Relaxed structures from a DFT study of the gas-phase reaction HfCpCl3 + C6H5OH → Hf(OC6H5)CpCl2 + HCl; second reactant: a molecular model of a phenolic hydroxyl, surface modeled: an oxidised carbon mask, or a resist

They can include metastable forms and fragments. Learned potentials proposed many of the starting structures.

The reactants' complex (11 C, 3 Cl, 11 H, 1 Hf and 1 O atoms, singlet), relaxed in ωB97X-D3(BJ):
27
pbc="F F F"
Hf -1.7 1.467 0.578
C -2.299 1.965 -1.774
H -3.138 2.637 -1.945
C -0.944 2.349 -1.617
H -0.559 3.368 -1.642
C -0.184 1.177 -1.371
H 0.889 1.135 -1.189
C -1.07 0.07 -1.371
H -0.798 -0.968 -1.183
C -2.379 0.558 -1.616
H -3.29 -0.039 -1.64
Cl -2.738 -0.44 1.573
Cl -3.589 2.842 0.97
Cl -0.241 3.168 1.553
O 0.199 0.383 1.568
H 0.724 1.167 1.809
C 1.008 -0.672 1.155
C 0.457 -1.95 1.109
H -0.579 -2.099 1.415
C 1.256 -3.007 0.67
H 0.833 -4.015 0.63
C 2.584 -2.791 0.295
H 3.203 -3.626 -0.043
C 3.12 -1.504 0.361
H 4.16 -1.324 0.075
C 2.331 -0.433 0.788
H 2.743 0.58 0.838
